Relaxed structures from a DFT study of the etch step (*Si)2(*SiH)SiH + HF(g) + H2O(g) → (*Si)2(*SiH)SiF + H2(g) + H2O(g) (HF replacing H, with H2O as the proton's relay) on Si(100)-(2×1), with one H on each dimer atom

They can include metastable forms and reference structures, such as a clean host or a free molecule. Learned potentials proposed many of the starting structures, and made any amorphous part.

A slab (FH27OSi56), relaxed in r2SCAN+rVV10 with the first 32 atoms held:
85
Lattice="10.8715 0 0 0 10.8715 0 0 0 25" pbc="T T F"
H 0.806 0.806 6.005
H 6.239 0.804 6
H 1.912 1.912 6.005
H 7.35 1.914 6
H 3.524 3.524 6.005
H 8.957 3.522 6
H 4.63 4.63 6.005
H 10.068 4.632 6
H 0.804 6.239 6
H 6.242 6.242 6.005
H 7.348 7.348 6.005
H 1.914 7.35 6
H 3.522 8.957 6
H 8.959 8.959 6.005
H 4.632 10.068 6
H 10.066 10.066 6.005
Si 0 0 6.928
Si 5.436 0 6.928
Si 2.718 2.718 6.928
Si 8.154 2.718 6.928
Si 0 5.436 6.928
Si 5.436 5.436 6.928
Si 2.718 8.154 6.928
Si 8.154 8.154 6.928
Si 4.077 1.359 8.287
Si 9.513 1.359 8.287
Si 1.359 4.077 8.287
Si 6.795 4.077 8.287
Si 4.077 6.795 8.287
Si 9.513 6.795 8.287
Si 1.359 9.513 8.287
Si 6.795 9.513 8.287
Si 8.131 0.025 9.643
Si 5.46 2.696 9.644
Si 10.846 2.742 9.642
Si 8.175 5.413 9.644
Si 2.696 5.46 9.644
Si 0.025 8.131 9.644
Si 5.413 8.175 9.644
Si 2.742 10.846 9.642
Si 1.357 1.356 10.911
Si 4.081 4.081 10.919
Si 6.793 6.793 10.921
Si 9.513 9.513 10.916
Si 6.796 1.361 11.085
Si 9.509 4.077 11.084
Si 1.361 6.796 11.085
Si 4.077 9.509 11.084
Si 0.001 0 12.232
Si 2.716 2.716 12.219
Si 5.437 5.437 12.246
Si 8.154 8.154 12.23
Si 8.15 2.722 12.491
Si 10.867 5.439 12.479
Si 2.722 8.15 12.491
Si 5.439 10.867 12.48
Si 9.587 1.281 13.725
Si 4 1.434 13.708
Si 1.434 4 13.707
Si 6.724 4.162 13.744
Si 4.163 6.724 13.744
Si 9.429 6.868 13.723
Si 6.869 9.429 13.723
Si 1.281 9.587 13.725
Si 2.214 0.51 14.932
Si 0.511 2.213 14.932
Si 4.923 3.217 14.936
Si 3.218 4.922 14.933
Si 10.362 8.657 14.94
Si 8.659 10.361 14.94
Si 7.654 5.949 14.97
Si 5.951 7.652 14.971
H 2.596 0.146 16.332
H 0.147 2.597 16.331
H 5.294 2.782 16.317
H 2.78 5.298 16.312
H 8.078 5.572 16.346
H 5.574 8.075 16.348
H 10.741 8.28 16.335
H 8.282 10.739 16.335
F 5.463 5.449 17.342
H 4.876 4.879 17.836
H 2.979 4.065 18.17
H 4.055 2.99 18.31
O 3.837 3.892 18.572

A slab (FH27OSi56), relaxed in r2SCAN+rVV10 with the first 32 atoms held:
85
Lattice="10.8715 0 0 0 10.8715 0 0 0 25" pbc="T T F"
H 0.806 0.806 6.005
H 6.239 0.804 6
H 1.912 1.912 6.005
H 7.35 1.914 6
H 3.524 3.524 6.005
H 8.957 3.522 6
H 4.63 4.63 6.005
H 10.068 4.632 6
H 0.804 6.239 6
H 6.242 6.242 6.005
H 7.348 7.348 6.005
H 1.914 7.35 6
H 3.522 8.957 6
H 8.959 8.959 6.005
H 4.632 10.068 6
H 10.066 10.066 6.005
Si 0 0 6.928
Si 5.436 0 6.928
Si 2.718 2.718 6.928
Si 8.154 2.718 6.928
Si 0 5.436 6.928
Si 5.436 5.436 6.928
Si 2.718 8.154 6.928
Si 8.154 8.154 6.928
Si 4.077 1.359 8.287
Si 9.513 1.359 8.287
Si 1.359 4.077 8.287
Si 6.795 4.077 8.287
Si 4.077 6.795 8.287
Si 9.513 6.795 8.287
Si 1.359 9.513 8.287
Si 6.795 9.513 8.287
Si 8.13 0.023 9.643
Si 5.456 2.695 9.644
Si 10.848 2.742 9.644
Si 8.179 5.412 9.642
Si 2.694 5.459 9.644
Si 0.024 8.128 9.642
Si 5.413 8.177 9.643
Si 2.741 10.851 9.643
Si 1.359 1.361 10.919
Si 4.075 4.076 10.92
Si 6.799 6.795 10.914
Si 9.512 9.509 10.914
Si 6.792 1.359 11.083
Si 9.514 4.078 11.086
Si 1.357 6.793 11.086
Si 4.076 9.515 11.083
Si 2.708 2.728 12.241
Si 5.442 5.435 12.227
Si 8.155 8.153 12.234
Si 0.001 10.866 12.226
Si 5.436 0 12.486
Si 8.153 2.716 12.481
Si 10.87 5.437 12.493
Si 2.719 8.154 12.482
Si 9.586 1.274 13.711
Si 3.997 1.438 13.722
Si 1.428 4.007 13.748
Si 6.727 4.159 13.725
Si 4.162 6.721 13.712
Si 9.434 6.873 13.73
Si 6.872 9.435 13.726
Si 1.276 9.58 13.724
Si 2.197 0.512 14.925
Si 0.487 2.208 14.942
Si 4.924 3.238 14.926
Si 3.228 4.948 14.943
Si 5.943 7.646 14.944
Si 8.662 10.364 14.943
Si 7.649 5.946 14.954
Si 10.362 8.659 14.954
H 2.576 0.145 16.331
H 0.082 2.535 16.337
H 5.29 2.857 16.332
H 2.898 5.351 16.338
H 8.026 5.564 16.346
H 5.554 8.025 16.334
H 10.745 8.284 16.346
H 8.283 10.754 16.334
H 2.384 1.948 17.58
H 3.467 3.033 17.583
F 0.776 4.657 17.679
H 1.436 3.984 17.786
O 2.596 2.818 17.937

A slab (FH27OSi56), relaxed in r2SCAN+rVV10 with the first 32 atoms held:
85
Lattice="10.8715 0 0 0 10.8715 0 0 0 25" pbc="T T F"
H 0.806 0.806 6.005
H 6.239 0.804 6
H 1.912 1.912 6.005
H 7.35 1.914 6
H 3.524 3.524 6.005
H 8.957 3.522 6
H 4.63 4.63 6.005
H 10.068 4.632 6
H 0.804 6.239 6
H 6.242 6.242 6.005
H 7.348 7.348 6.005
H 1.914 7.35 6
H 3.522 8.957 6
H 8.959 8.959 6.005
H 4.632 10.068 6
H 10.066 10.066 6.005
Si 0 0 6.928
Si 5.436 0 6.928
Si 2.718 2.718 6.928
Si 8.154 2.718 6.928
Si 0 5.436 6.928
Si 5.436 5.436 6.928
Si 2.718 8.154 6.928
Si 8.154 8.154 6.928
Si 4.077 1.359 8.287
Si 9.513 1.359 8.287
Si 1.359 4.077 8.287
Si 6.795 4.077 8.287
Si 4.077 6.795 8.287
Si 9.513 6.795 8.287
Si 1.359 9.513 8.287
Si 6.795 9.513 8.287
Si 8.131 0.023 9.643
Si 5.457 2.695 9.643
Si 10.849 2.742 9.644
Si 8.179 5.413 9.643
Si 2.693 5.459 9.644
Si 0.023 8.128 9.643
Si 5.413 8.176 9.643
Si 2.741 10.85 9.643
Si 1.36 1.362 10.919
Si 4.074 4.076 10.919
Si 6.799 6.797 10.916
Si 9.51 9.508 10.916
Si 6.795 1.36 11.081
Si 9.518 4.082 11.086
Si 1.353 6.789 11.086
Si 4.075 9.512 11.081
Si 2.71 2.725 12.243
Si 5.441 5.434 12.225
Si 8.159 8.148 12.239
Si 0.002 10.867 12.225
Si 8.156 2.723 12.478
Si 10.867 5.44 12.503
Si 2.713 8.152 12.479
Si 5.437 10.87 12.48
Si 9.584 1.276 13.709
Si 4.003 1.433 13.717
Si 1.428 4.007 13.75
Si 6.727 4.161 13.722
Si 4.159 6.723 13.71
Si 9.434 6.873 13.747
Si 6.87 9.437 13.721
Si 1.275 9.58 13.722
Si 2.217 0.494 14.931
Si 0.509 2.188 14.925
Si 4.942 3.219 14.931
Si 3.248 4.926 14.925
Si 5.94 7.648 14.938
Si 8.659 10.367 14.938
Si 7.642 5.947 14.957
Si 10.36 8.665 14.957
F 10.826 5.487 16.151
H 2.587 0.127 16.332
H 0.102 2.503 16.331
H 5.309 2.849 16.332
H 2.933 5.332 16.332
H 5.546 8.029 16.328
H 8.278 10.762 16.328
H 7.982 5.568 16.357
H 10.739 8.326 16.358
H 0.354 5.086 16.928
H 0.932 3.413 17.947
H 2.022 4.486 17.943
O 1.083 4.35 18.121
